Relaxed structures from a DFT study of these cases:
- MoO2Cl2 adsorbed on a full inhibitor layer of ethanol (bound by EtOH + OH* → C2H5O* + H2O; 4.1 per nm²) on amorphous TiO2 with 4.1 OH per nm²
- the reaction [C2H5O]* + MoO2Cl2 → Cl* + [C2H5O]MoO2Cl at a full inhibitor layer of ethanol (bound by EtOH + OH* → C2H5O* + H2O; 4.1 per nm²) on amorphous TiO2 with 4.1 OH per nm²
- MoO2Cl2 adsorbed on a full inhibitor layer of ethanol (bound by EtOH + OH* → C2H5O* + H2O; 4.1 per nm²), less one molecule per cell, on amorphous TiO2 with 4.1 OH per nm²
- the reaction O-H* + MoO2Cl2 → O-MoO2Cl* + HCl at a full inhibitor layer of ethanol (bound by EtOH + OH* → C2H5O* + H2O; 4.1 per nm²), less one molecule per cell, on amorphous TiO2 with 4.1 OH per nm²
- the reaction [C2H5O]* + MoO2Cl2 → Cl* + [C2H5O]MoO2Cl at a full inhibitor layer of ethanol (bound by EtOH + OH* → C2H5O* + H2O; 4.1 per nm²), less one molecule per cell, on amorphous TiO2 with 4.1 OH per nm²

They can include metastable forms and reference structures, such as a clean host or a free molecule. Learned potentials proposed many of the starting structures, and made any amorphous part.

A slab (C12Cl2H30MoO77Ti36), relaxed in r2SCAN+rVV10 with the first 47 atoms held:
158
Lattice="13 0 0 -6.5 11.2583 0 0 0 27.5" pbc="T T F"
O 7.145 3.862 6
O -3.152 5.491 6.403
O 4.19 3.112 6.476
O 3.922 0.177 6.751
Ti 8.773 4.061 6.781
O -2.293 8.465 6.923
O 9.6 2.466 7.042
Ti 5.65 3.967 7.069
Ti -2.344 6.75 7.476
Ti 3.905 1.723 7.724
O 5.365 5.664 7.66
Ti -2.189 10.043 7.885
O -0.652 6.258 7.987
Ti 9.406 1.253 8.396
O 8.118 4.448 8.43
O 4.618 8.38 8.356
O 4.009 11.092 8.418
O 5.609 2.754 8.466
O 7.615 0.843 8.588
O 2.293 1.978 8.579
O -0.467 9.516 8.633
O -3.709 9.711 8.83
Ti 5.281 6.845 9.042
O 4.681 0.531 9.054
O -3.212 6.684 9.059
O 7.301 7.459 9.077
O 1.489 4.777 9.332
O 6.505 10.214 9.357
Ti 4.756 9.804 9.48
Ti 6.247 1.338 9.596
Ti 8.244 5.801 9.605
Ti 0.101 5.889 9.558
Ti -5.105 9.102 9.731
O 9.809 2.031 9.945
O 3.756 6.204 9.909
Ti 1.299 1.832 10.098
Ti 0.307 9.35 10.187
O 2.165 9.78 10.227
O -0.526 1.768 10.281
O 6.402 5.481 10.282
O 0.693 7.411 10.531
Ti 2.87 4.807 10.566
O -1.097 5.112 10.661
O 4.293 3.589 10.766
O 5.373 8.192 10.752
O -0.17 11.157 10.923
O 1.778 0.325 10.963
O 6.799 2.594 11.112
Ti 10.994 1.396 11.197
O 8.9 5.029 11.15
O 4.378 10.723 11.241
O 1.795 3.082 11.334
O -1.351 8.967 11.305
O -4.439 8.745 11.447
Ti 5.798 4.269 11.45
Ti -2.444 4.909 11.81
Ti 2.675 10.06 11.92
O 1.995 5.459 12.126
O 10.69 3.029 12.155
O 8.842 0.661 12.27
O 4.688 5.661 12.338
Ti -2.847 8.59 12.252
Ti 1.484 7.28 12.379
Ti 5.074 7.608 12.397
O 3.145 8.201 12.42
O 0.94 9.38 12.403
O -2.449 6.759 12.464
Ti 2.25 0.174 12.732
Ti 7.515 1.802 12.677
Ti -0.696 10.443 12.685
O -2.655 10.541 12.758
O 6.833 7.053 12.915
O 11.935 1.176 13.111
Ti 1.908 3.506 13.202
O 6.215 0.815 13.395
O 6.234 3.992 13.42
O 5.577 9.135 13.403
O 2.384 1.756 13.533
O -2.121 4.77 13.75
O -5.421 10.433 13.675
O 0.583 7.055 13.844
Ti -1.425 2.967 13.864
Ti 7.412 8.433 13.875
O 0.314 3.541 13.996
O -3.657 8.194 14.031
O 8.32 2.684 14.115
Ti 4.755 5.108 14.143
Ti 5.539 10.891 14.123
O -0.947 9.332 14.199
O 3.236 4.186 14.303
Ti -2.876 6.431 14.311
O 3.695 10.647 14.502
O 4.437 6.908 14.55
O 8.606 5.605 14.861
Ti 7.433 4.27 15.033
Ti -0.019 8.276 15.275
O 10.743 2.493 15.366
O 6.888 8.008 15.543
O 1.685 8.93 15.53
H 5.14 0.424 15.611
O -1.549 6.741 15.568
O 12.673 0.051 15.732
O 7.896 0.355 15.737
O 5.93 5.184 15.684
Ti 9.022 1.931 15.801
H 0.455 5 15.927
H 5.733 2.041 16.005
H 1.871 1.583 16.05
Ti 5.3 7.331 16.109
Ti 2.928 10.094 16.069
H -5.037 10.388 16.135
C 5.614 1.023 16.387
O 8.101 3.306 16.499
H -1.998 4.955 16.515
O 4.42 8.902 16.575
C -5.74 11.081 16.61
H 3.084 4.789 16.747
C -1.38 5.843 16.688
C 6.931 0.424 16.823
C 0.073 5.469 16.835
H -2.366 9.943 16.775
C 1.457 1.124 16.95
O -0.706 8.751 16.908
O 9.852 0.635 17.059
H 0.679 6.349 17.076
H -2.693 8.261 17.163
H 0.287 10.664 17.188
H 4.95 1.076 17.253
O 3.692 6.637 17.325
H 0.769 1.829 17.42
C -1.998 9.089 17.36
H 11.514 1.748 17.513
H 6.87 10.582 17.504
H 2.274 0.926 17.648
H 7.364 1.003 17.649
H -1.75 6.355 17.58
H 0.185 4.77 17.666
C 3.32 5.293 17.69
H 5.298 4.428 17.922
C 10.866 1.01 17.996
O 2.483 9.364 18.075
H 11.467 0.131 18.223
H 2.407 5.372 18.281
Cl 6.177 7.313 18.432
C 4.362 4.522 18.47
Mo 3.696 8.217 18.597
H 3.964 3.52 18.651
C -1.98 9.414 18.839
H 9.638 2.459 19.024
H -1.324 10.261 19.045
C 10.226 1.565 19.249
H -2.987 9.66 19.183
H 4.56 4.988 19.435
H -1.618 8.561 19.416
H 9.573 0.82 19.705
O 2.88 7.241 19.692
H 10.995 1.834 19.975
Cl 4.786 9.584 20.106

A slab (C10ClH25O74Ti36), relaxed in r2SCAN+rVV10 with the first 47 atoms held:
146
Lattice="13 0 0 -6.5 11.2583 0 0 0 27.5" pbc="T T F"
O 7.145 3.862 6
O -3.152 5.491 6.403
O 4.19 3.112 6.476
O 3.922 0.177 6.751
Ti 8.773 4.061 6.781
O -2.293 8.465 6.923
O 9.6 2.466 7.042
Ti 5.65 3.967 7.069
Ti -2.344 6.75 7.476
Ti 3.905 1.723 7.724
O 5.365 5.664 7.66
Ti -2.189 10.043 7.885
O -0.652 6.258 7.987
Ti 9.406 1.253 8.396
O 8.118 4.448 8.43
O 4.618 8.38 8.356
O 4.009 11.092 8.418
O 5.609 2.754 8.466
O 7.615 0.843 8.588
O 2.293 1.978 8.579
O -0.467 9.516 8.633
O -3.709 9.711 8.83
Ti 5.281 6.845 9.042
O 4.681 0.531 9.054
O -3.212 6.684 9.059
O 7.301 7.459 9.077
O 1.489 4.777 9.332
O 6.505 10.214 9.357
Ti 4.756 9.804 9.48
Ti 6.247 1.338 9.596
Ti 8.244 5.801 9.605
Ti 0.101 5.889 9.558
Ti -5.105 9.102 9.731
O 9.809 2.031 9.945
O 3.756 6.204 9.909
Ti 1.299 1.832 10.098
Ti 0.307 9.35 10.187
O 2.165 9.78 10.227
O -0.526 1.768 10.281
O 6.402 5.481 10.282
O 0.693 7.411 10.531
Ti 2.87 4.807 10.566
O -1.097 5.112 10.661
O 4.293 3.589 10.766
O 5.373 8.192 10.752
O -0.17 11.157 10.923
O 1.778 0.325 10.963
O 6.795 2.593 11.059
O 8.906 5.028 11.15
Ti 10.99 1.401 11.188
O 1.801 3.079 11.329
O -1.366 8.973 11.31
O 4.398 10.713 11.268
Ti 5.805 4.264 11.447
O -4.396 8.735 11.427
Ti -2.447 4.919 11.82
Ti 2.669 10.098 11.949
O 10.71 3.039 12.139
O 2.001 5.45 12.13
O 8.791 0.704 12.168
Ti -2.842 8.591 12.298
O 4.715 5.64 12.41
Ti 1.483 7.27 12.375
Ti 5.05 7.557 12.373
O 3.147 8.171 12.434
O 0.945 9.399 12.426
O -2.459 6.753 12.514
Ti 2.194 0.128 12.725
Ti 7.474 1.835 12.655
Ti -0.711 10.448 12.658
O -2.685 10.561 12.768
O 6.822 7.029 12.984
O 11.944 1.188 13.07
Ti 1.888 3.484 13.189
O 6.344 3.923 13.319
O 6.188 0.827 13.369
O 2.255 1.704 13.531
O 5.481 9.002 13.53
O -5.535 10.359 13.603
O -2.223 4.728 13.784
O 0.568 7.053 13.83
Ti -1.433 2.969 13.865
O 0.282 3.587 13.975
Ti 7.346 8.374 13.998
Ti 5.493 10.847 13.981
O 8.403 2.614 14.107
O -3.72 8.184 14.073
O -1.045 9.248 14.108
O 3.536 10.619 14.141
Ti 4.788 4.986 14.223
O 3.263 4.065 14.263
Ti -2.94 6.413 14.348
O 4.392 6.703 14.808
O 8.536 5.647 14.924
Ti 7.498 4.162 15.004
Ti -0.141 8.24 15.253
O 10.821 2.409 15.397
H 5.084 0.331 15.573
O 7.846 0.371 15.599
O -1.555 6.666 15.571
O 1.522 8.909 15.628
O 6.032 11.254 15.615
O 5.922 4.655 15.679
O 6.815 8.051 15.712
Ti 2.821 10.137 15.737
Ti 9.084 1.893 15.774
H 1.62 1.717 15.883
H 5.643 1.973 15.921
H 0.631 5.132 15.891
H -5.11 10.518 16.061
Ti 5.121 7.615 16.198
C 5.568 0.959 16.318
O 8.246 3.253 16.509
H -1.789 4.847 16.524
O 4.172 9.107 16.454
H -2.656 9.825 16.535
C -5.872 11.168 16.506
C 6.916 0.405 16.716
C -1.264 5.794 16.687
C 1.208 1.279 16.792
C 0.228 5.572 16.802
O -0.912 8.797 16.835
O 9.76 0.41 16.987
H 0.758 6.506 17.023
H -2.86 8.159 17.063
H 0.309 10.643 17.091
H 4.935 1.006 17.208
H 0.453 1.957 17.193
C -2.242 9.058 17.206
H 6.775 10.675 17.418
H 7.348 1.01 17.523
H 2.013 1.185 17.525
H 0.432 4.899 17.637
H -1.665 6.27 17.585
H 11.522 1.205 17.671
C 10.726 0.549 18.03
Cl 5.052 6.574 18.168
H 4.65 10.82 18.225
C -2.318 9.506 18.652
H -1.719 10.405 18.811
H -3.353 9.724 18.926
H 9.633 2.103 19.058
C 10.063 1.12 19.265
H -1.943 8.726 19.317
H 9.267 0.463 19.617
H 10.797 1.232 20.066

A slab (C10Cl2H26MoO77Ti36), relaxed in r2SCAN+rVV10 with the first 47 atoms held:
152
Lattice="13 0 0 -6.5 11.2583 0 0 0 27.5" pbc="T T F"
O 7.145 3.862 6
O -3.152 5.491 6.403
O 4.19 3.112 6.476
O 3.922 0.177 6.751
Ti 8.773 4.061 6.781
O -2.293 8.465 6.923
O 9.6 2.466 7.042
Ti 5.65 3.967 7.069
Ti -2.344 6.75 7.476
Ti 3.905 1.723 7.724
O 5.365 5.664 7.66
Ti -2.189 10.043 7.885
O -0.652 6.258 7.987
Ti 9.406 1.253 8.396
O 8.118 4.448 8.43
O 4.618 8.38 8.356
O 4.009 11.092 8.418
O 5.609 2.754 8.466
O 7.615 0.843 8.588
O 2.293 1.978 8.579
O -0.467 9.516 8.633
O -3.709 9.711 8.83
Ti 5.281 6.845 9.042
O 4.681 0.531 9.054
O -3.212 6.684 9.059
O 7.301 7.459 9.077
O 1.489 4.777 9.332
O 6.505 10.214 9.357
Ti 4.756 9.804 9.48
Ti 6.247 1.338 9.596
Ti 8.244 5.801 9.605
Ti 0.101 5.889 9.558
Ti -5.105 9.102 9.731
O 9.809 2.031 9.945
O 3.756 6.204 9.909
Ti 1.299 1.832 10.098
Ti 0.307 9.35 10.187
O 2.165 9.78 10.227
O -0.526 1.768 10.281
O 6.402 5.481 10.282
O 0.693 7.411 10.531
Ti 2.87 4.807 10.566
O -1.097 5.112 10.661
O 4.293 3.589 10.766
O 5.373 8.192 10.752
O -0.17 11.157 10.923
O 1.778 0.325 10.963
O 6.784 2.576 11.073
Ti 10.993 1.418 11.2
O 8.902 5.032 11.152
O 1.798 3.083 11.333
O -1.39 8.984 11.277
O 4.388 10.721 11.269
Ti 5.8 4.268 11.445
O -4.405 8.767 11.433
Ti -2.448 4.939 11.825
Ti 2.679 10.091 11.944
O 10.691 3.06 12.149
O 1.993 5.475 12.117
O 8.794 0.702 12.166
Ti 1.489 7.265 12.334
Ti -2.852 8.605 12.311
O 4.696 5.631 12.371
Ti 5.067 7.555 12.383
O 3.125 8.165 12.404
O 0.927 9.366 12.389
O -2.486 6.774 12.501
Ti -0.723 10.39 12.644
Ti 2.176 0.115 12.733
Ti 7.482 1.817 12.651
O -2.681 10.584 12.779
O 6.798 7.032 12.99
O 11.944 1.212 13.071
Ti 1.883 3.457 13.2
O 6.312 3.92 13.315
O 6.287 0.721 13.465
O 5.468 9.023 13.515
O 2.238 1.688 13.552
O -5.537 10.369 13.643
O -2.175 4.786 13.784
O 0.499 6.948 13.793
Ti -1.424 2.999 13.863
O 0.293 3.601 13.99
Ti 7.311 8.391 14.029
O -1.106 9.093 14.005
Ti 5.451 10.869 14.003
O 8.365 2.622 14.101
O -3.759 8.2 14.061
Ti 4.763 5.005 14.192
O 3.555 10.65 14.168
O 3.257 4.058 14.252
Ti -2.963 6.443 14.344
O 4.35 6.73 14.697
H 7.193 0.411 14.91
O 8.506 5.66 14.852
Ti 7.46 4.184 14.984
Ti -0.057 8.114 15.112
O 1.465 9.063 15.166
O 10.8 2.483 15.38
O 12.476 0.017 15.638
O 7.87 0.44 15.613
H 5.156 0.45 15.642
O 5.892 4.703 15.662
O -1.742 6.865 15.71
O 6.782 8.053 15.717
Ti 9.073 1.955 15.797
Ti 2.764 10.178 15.774
H 1.499 1.852 15.945
H -2.632 9.612 15.931
Ti 5.04 7.597 16.16
H -5.145 10.665 16.165
O 4.057 9.093 16.439
O 8.214 3.326 16.501
C 0.54 0.023 16.566
C 4.712 0.226 16.611
H 3.763 0.763 16.668
C 1.017 1.437 16.83
H -1.891 4.332 16.769
O -0.828 9.246 16.793
C -2.044 10.004 16.766
O 9.786 0.522 16.932
H 3.469 4.43 16.915
H -3.257 6.393 17.042
C -2.163 6.452 17.037
O 0.679 7.309 16.999
H 0.186 2.089 17.103
H 5.37 0.598 17.398
C -1.55 5.13 17.429
H -0.462 5.179 17.389
H 6.683 10.795 17.48
O 4.908 6.644 17.64
H 1.737 1.436 17.652
H -1.896 7.256 17.727
H -2.578 9.797 17.699
O 1.697 9.779 17.837
H 11.472 1.21 17.869
C 3.35 4.814 17.929
H 2.509 5.51 17.946
C 10.59 0.608 18.104
Mo 0.507 8.607 18.152
H 5.472 4.815 18.335
H -1.855 4.884 18.449
C 4.617 5.495 18.406
H 4.418 10.853 18.351
H 3.116 3.973 18.586
H 9.473 2.234 18.985
C 9.802 1.223 19.241
H 4.512 5.817 19.447
H 8.923 0.62 19.468
Cl -1.107 9.338 19.67
Cl 1.466 7.45 19.889
H 10.424 1.286 20.136

A slab (C10Cl2H26MoO77Ti36), relaxed in r2SCAN+rVV10 with the first 47 atoms held:
152
Lattice="13 0 0 -6.5 11.2583 0 0 0 27.5" pbc="T T F"
O 7.145 3.862 6
O -3.152 5.491 6.403
O 4.19 3.112 6.476
O 3.922 0.177 6.751
Ti 8.773 4.061 6.781
O -2.293 8.465 6.923
O 9.6 2.466 7.042
Ti 5.65 3.967 7.069
Ti -2.344 6.75 7.476
Ti 3.905 1.723 7.724
O 5.365 5.664 7.66
Ti -2.189 10.043 7.885
O -0.652 6.258 7.987
Ti 9.406 1.253 8.396
O 8.118 4.448 8.43
O 4.618 8.38 8.356
O 4.009 11.092 8.418
O 5.609 2.754 8.466
O 7.615 0.843 8.588
O 2.293 1.978 8.579
O -0.467 9.516 8.633
O -3.709 9.711 8.83
Ti 5.281 6.845 9.042
O 4.681 0.531 9.054
O -3.212 6.684 9.059
O 7.301 7.459 9.077
O 1.489 4.777 9.332
O 6.505 10.214 9.357
Ti 4.756 9.804 9.48
Ti 6.247 1.338 9.596
Ti 8.244 5.801 9.605
Ti 0.101 5.889 9.558
Ti -5.105 9.102 9.731
O 9.809 2.031 9.945
O 3.756 6.204 9.909
Ti 1.299 1.832 10.098
Ti 0.307 9.35 10.187
O 2.165 9.78 10.227
O -0.526 1.768 10.281
O 6.402 5.481 10.282
O 0.693 7.411 10.531
Ti 2.87 4.807 10.566
O -1.097 5.112 10.661
O 4.293 3.589 10.766
O 5.373 8.192 10.752
O -0.17 11.157 10.923
O 1.778 0.325 10.963
O 6.782 2.577 11.073
Ti 10.992 1.42 11.202
O 8.902 5.034 11.152
O 1.798 3.082 11.334
O -1.385 8.982 11.286
O 4.39 10.721 11.269
Ti 5.798 4.268 11.446
O -4.411 8.769 11.434
Ti -2.448 4.94 11.824
Ti 2.681 10.093 11.941
O 1.994 5.476 12.114
O 8.799 0.699 12.162
O 10.688 3.063 12.151
Ti 1.5 7.266 12.323
Ti -2.858 8.604 12.309
O 4.694 5.634 12.373
Ti 5.071 7.555 12.384
O 3.13 8.164 12.401
O 0.934 9.361 12.395
O -2.489 6.777 12.496
Ti 7.475 1.804 12.644
Ti 2.179 0.113 12.732
Ti -0.72 10.371 12.659
O -2.682 10.575 12.786
O 6.801 7.035 12.987
O 11.934 1.212 13.074
Ti 1.883 3.452 13.204
O 6.3 3.918 13.315
O 6.288 0.71 13.468
O 5.466 9.024 13.519
O 2.249 1.685 13.552
O -5.54 10.375 13.643
O -2.162 4.796 13.781
O 0.509 6.949 13.787
Ti -1.427 3.004 13.868
O 0.294 3.592 13.993
Ti 7.314 8.399 14.022
O -1.088 9.1 14.032
Ti 5.445 10.871 14.008
O 8.354 2.613 14.091
O -3.759 8.205 14.058
Ti 4.753 5.007 14.195
O 3.547 10.652 14.184
O 3.246 4.063 14.262
Ti -2.969 6.442 14.341
O 4.354 6.733 14.707
O 8.507 5.648 14.849
H 7.185 0.396 14.933
Ti 7.445 4.18 14.973
Ti -0.03 8.081 15.119
O 1.454 9.069 15.23
O 10.784 2.503 15.379
H 5.03 0.245 15.457
O 12.478 0.036 15.636
O 7.859 0.432 15.638
O 5.885 4.708 15.661
O -1.788 6.906 15.722
O 6.807 8.058 15.714
Ti 9.06 1.952 15.787
Ti 2.782 10.178 15.804
H 1.503 1.853 15.944
H -2.672 9.424 16.049
Ti 5.065 7.601 16.159
H -5.156 10.664 16.181
O 4.101 9.108 16.429
C 4.618 0.134 16.458
H 3.648 0.635 16.471
O 8.18 3.312 16.49
C 0.533 0.033 16.573
H 10.371 4.504 16.743
C 1.022 1.444 16.833
C -2.079 9.941 16.807
O 9.809 0.542 16.918
O -0.809 9.219 16.861
C -2.304 6.609 17.05
H 0.196 2.102 17.105
H -3.368 6.874 17.064
Cl 0.908 6.905 17.142
H 5.27 0.632 17.177
H -1.028 4.916 17.388
C -2.088 5.164 17.418
H 6.662 10.814 17.486
H 1.744 1.445 17.653
H 4.049 4.835 17.675
O 4.963 6.666 17.655
H -1.79 7.268 17.748
H -2.559 9.825 17.782
H 11.476 1.231 17.885
O 1.884 9.802 17.935
C 10.577 0.653 18.113
H 6.45 4.498 18.244
H -2.465 4.994 18.429
C 4.557 5.515 18.367
Mo 0.375 9.164 18.396
H 4.376 10.901 18.404
H 9.471 2.332 18.905
C 5.747 4.833 19.007
H 3.83 5.834 19.122
C 9.766 1.323 19.202
O -0.434 10.418 19.181
H 8.863 0.75 19.417
H 5.41 3.962 19.574
H 6.259 5.513 19.689
H 10.358 1.399 20.116
Cl 0.559 7.788 20.218

A slab (C10Cl2H26MoO77Ti36), relaxed in r2SCAN+rVV10 with the first 47 atoms held:
152
Lattice="13 0 0 -6.5 11.2583 0 0 0 27.5" pbc="T T F"
O 7.145 3.862 6
O -3.152 5.491 6.403
O 4.19 3.112 6.476
O 3.922 0.177 6.751
Ti 8.773 4.061 6.781
O -2.293 8.465 6.923
O 9.6 2.466 7.042
Ti 5.65 3.967 7.069
Ti -2.344 6.75 7.476
Ti 3.905 1.723 7.724
O 5.365 5.664 7.66
Ti -2.189 10.043 7.885
O -0.652 6.258 7.987
Ti 9.406 1.253 8.396
O 8.118 4.448 8.43
O 4.618 8.38 8.356
O 4.009 11.092 8.418
O 5.609 2.754 8.466
O 7.615 0.843 8.588
O 2.293 1.978 8.579
O -0.467 9.516 8.633
O -3.709 9.711 8.83
Ti 5.281 6.845 9.042
O 4.681 0.531 9.054
O -3.212 6.684 9.059
O 7.301 7.459 9.077
O 1.489 4.777 9.332
O 6.505 10.214 9.357
Ti 4.756 9.804 9.48
Ti 6.247 1.338 9.596
Ti 8.244 5.801 9.605
Ti 0.101 5.889 9.558
Ti -5.105 9.102 9.731
O 9.809 2.031 9.945
O 3.756 6.204 9.909
Ti 1.299 1.832 10.098
Ti 0.307 9.35 10.187
O 2.165 9.78 10.227
O -0.526 1.768 10.281
O 6.402 5.481 10.282
O 0.693 7.411 10.531
Ti 2.87 4.807 10.566
O -1.097 5.112 10.661
O 4.293 3.589 10.766
O 5.373 8.192 10.752
O -0.17 11.157 10.923
O 1.778 0.325 10.963
O 6.783 2.576 11.074
Ti 10.993 1.418 11.2
O 8.902 5.032 11.151
O 1.798 3.082 11.334
O -1.391 8.985 11.275
O 4.388 10.721 11.269
Ti 5.799 4.268 11.446
O -4.406 8.767 11.433
Ti -2.448 4.938 11.824
Ti 2.679 10.09 11.944
O 10.691 3.06 12.148
O 1.993 5.476 12.116
O 8.795 0.702 12.166
Ti 1.489 7.265 12.333
Ti -2.852 8.605 12.311
O 4.695 5.631 12.372
Ti 5.067 7.554 12.383
O 3.124 8.164 12.403
O 0.927 9.365 12.389
O -2.486 6.774 12.5
Ti -0.723 10.387 12.646
Ti 2.176 0.114 12.733
Ti 7.481 1.816 12.651
O -2.682 10.584 12.779
O 6.797 7.031 12.99
O 11.943 1.212 13.071
Ti 1.883 3.455 13.201
O 6.311 3.92 13.315
O 6.287 0.72 13.466
O 5.467 9.022 13.513
O 2.239 1.686 13.553
O -5.538 10.369 13.642
O -2.176 4.786 13.784
O 0.499 6.948 13.793
Ti -1.425 3 13.863
O 0.292 3.6 13.99
Ti 7.31 8.391 14.028
O -1.107 9.092 14.003
Ti 5.451 10.869 14.001
O 8.363 2.621 14.101
O -3.76 8.2 14.06
Ti 4.762 5.005 14.193
O 3.554 10.648 14.167
O 3.255 4.058 14.254
Ti -2.964 6.443 14.343
O 4.35 6.73 14.699
H 7.193 0.411 14.909
O 8.505 5.66 14.852
Ti 7.459 4.184 14.984
Ti -0.055 8.112 15.112
O 1.463 9.063 15.166
O 10.799 2.483 15.38
O 12.476 0.018 15.637
O 7.869 0.441 15.613
H 5.148 0.454 15.64
O 5.891 4.703 15.663
O -1.745 6.864 15.71
O 6.782 8.056 15.716
Ti 9.072 1.955 15.797
Ti 2.763 10.178 15.773
H 1.501 1.851 15.948
H -2.637 9.613 15.914
Ti 5.04 7.598 16.161
H -5.147 10.665 16.169
O 4.055 9.092 16.44
O 8.214 3.328 16.5
C 0.537 0.024 16.567
C 4.698 0.226 16.606
H 3.748 0.762 16.66
C 1.015 1.438 16.832
H -1.899 4.334 16.775
O -0.836 9.252 16.786
C -2.056 10.003 16.755
O 9.785 0.522 16.931
H 3.45 4.446 16.927
H -3.26 6.399 17.044
C -2.165 6.454 17.037
O 0.669 7.316 16.997
H 0.182 2.091 17.099
H 5.352 0.596 17.398
C -1.554 5.133 17.432
H -0.466 5.18 17.389
H 6.677 10.798 17.481
O 4.914 6.647 17.642
H 1.729 1.438 17.658
H -1.896 7.259 17.726
H -2.596 9.792 17.682
O 1.689 9.783 17.839
H 11.466 1.215 17.872
C 3.353 4.823 17.945
H 2.517 5.525 17.983
C 10.587 0.608 18.105
Mo 0.493 8.615 18.15
H 5.482 4.809 18.311
C 4.632 5.493 18.404
H 4.419 10.855 18.35
H -1.857 4.891 18.453
H 3.124 3.98 18.601
H 9.459 2.226 18.986
C 9.795 1.218 19.241
H 4.549 5.806 19.45
H 8.919 0.609 19.468
Cl -1.118 9.368 19.662
Cl 1.43 7.451 19.894
H 10.416 1.284 20.137

A slab (C10H26O75Ti36), relaxed in r2SCAN+rVV10 with the first 47 atoms held:
147
Lattice="13 0 0 -6.5 11.2583 0 0 0 27.5" pbc="T T F"
O 7.145 3.862 6
O -3.152 5.491 6.403
O 4.19 3.112 6.476
O 3.922 0.177 6.751
Ti 8.773 4.061 6.781
O -2.293 8.465 6.923
O 9.6 2.466 7.042
Ti 5.65 3.967 7.069
Ti -2.344 6.75 7.476
Ti 3.905 1.723 7.724
O 5.365 5.664 7.66
Ti -2.189 10.043 7.885
O -0.652 6.258 7.987
Ti 9.406 1.253 8.396
O 8.118 4.448 8.43
O 4.618 8.38 8.356
O 4.009 11.092 8.418
O 5.609 2.754 8.466
O 7.615 0.843 8.588
O 2.293 1.978 8.579
O -0.467 9.516 8.633
O -3.709 9.711 8.83
Ti 5.281 6.845 9.042
O 4.681 0.531 9.054
O -3.212 6.684 9.059
O 7.301 7.459 9.077
O 1.489 4.777 9.332
O 6.505 10.214 9.357
Ti 4.756 9.804 9.48
Ti 6.247 1.338 9.596
Ti 8.244 5.801 9.605
Ti 0.101 5.889 9.558
Ti -5.105 9.102 9.731
O 9.809 2.031 9.945
O 3.756 6.204 9.909
Ti 1.299 1.832 10.098
Ti 0.307 9.35 10.187
O 2.165 9.78 10.227
O -0.526 1.768 10.281
O 6.402 5.481 10.282
O 0.693 7.411 10.531
Ti 2.87 4.807 10.566
O -1.097 5.112 10.661
O 4.293 3.589 10.766
O 5.373 8.192 10.752
O -0.17 11.157 10.923
O 1.778 0.325 10.963
O 6.787 2.585 11.067
O 8.908 5.027 11.148
Ti 10.99 1.408 11.192
O 1.799 3.079 11.328
O -1.369 8.97 11.315
O 4.4 10.72 11.263
O -4.415 8.73 11.432
Ti 5.798 4.27 11.45
Ti -2.445 4.924 11.824
Ti 2.686 10.072 11.954
O 1.992 5.447 12.128
O 8.802 0.703 12.168
O 10.686 3.045 12.155
Ti -2.862 8.586 12.296
O 4.693 5.632 12.387
Ti 1.471 7.263 12.37
Ti 5.061 7.551 12.376
O 3.145 8.164 12.418
O 0.944 9.395 12.418
O -2.477 6.756 12.507
Ti 7.495 1.825 12.638
Ti -0.725 10.422 12.644
Ti 2.196 0.14 12.73
O -2.685 10.561 12.764
O 6.815 7.003 12.999
O 11.944 1.206 13.065
Ti 1.877 3.495 13.191
O 6.322 3.934 13.323
O 6.267 0.768 13.445
O 2.271 1.718 13.531
O 5.514 9.005 13.496
O -5.518 10.377 13.625
O -2.19 4.753 13.791
O 0.504 7.015 13.788
Ti -1.45 2.975 13.877
O 0.274 3.573 13.982
Ti 7.343 8.371 14.002
Ti 5.5 10.853 13.958
O 8.37 2.617 14.107
O -3.711 8.192 14.068
O -1.027 9.269 14.118
O 3.581 10.569 14.078
Ti 4.763 5.015 14.209
O 3.233 4.097 14.278
Ti -2.941 6.424 14.355
O 4.381 6.739 14.744
H 7.186 0.353 14.847
O 8.547 5.635 14.926
Ti 7.465 4.175 14.997
Ti -0.092 8.244 15.226
O 10.769 2.439 15.405
O 1.628 8.842 15.417
O 7.898 0.339 15.517
O 12.48 0.02 15.604
O -1.597 6.757 15.615
O 5.898 4.699 15.674
O 6.829 8.058 15.7
Ti 2.839 10.117 15.686
Ti 9.037 1.9 15.787
H 1.503 1.855 15.867
H 0.469 5.059 15.885
H -2.312 10.768 15.93
H -5.134 10.672 16.114
Ti 5.103 7.62 16.185
C 0.557 0.032 16.52
O 8.159 3.248 16.51
O 4.16 9.139 16.481
H -1.944 4.975 16.609
C -1.34 5.88 16.734
C 1.037 1.449 16.764
C 0.132 5.536 16.805
O -0.642 8.843 16.865
O 9.679 0.42 16.971
H 0.206 2.099 17.046
H 0.74 6.428 16.998
C -2.162 10.704 17.01
H -2.674 8.612 17.106
H 3.555 4.498 17.205
H 5.164 0.106 17.284
C -1.856 9.276 17.424
H 6.71 10.812 17.442
H -3.068 11.053 17.51
H 1.774 1.461 17.57
H 0.308 4.853 17.638
H -1.672 6.401 17.636
H 11.413 1.24 17.703
O 5.031 6.699 17.7
C 10.617 0.568 18.035
H 5.843 4.874 18.129
H 4.555 10.844 18.229
C 3.692 4.773 18.252
C 5.006 5.503 18.445
H -1.777 9.205 18.517
H 2.857 5.403 18.563
H 3.681 3.859 18.85
H 9.479 2.093 19.058
C 9.922 1.115 19.264
H 5.149 5.768 19.498
H 9.128 0.442 19.59
H 10.638 1.229 20.08
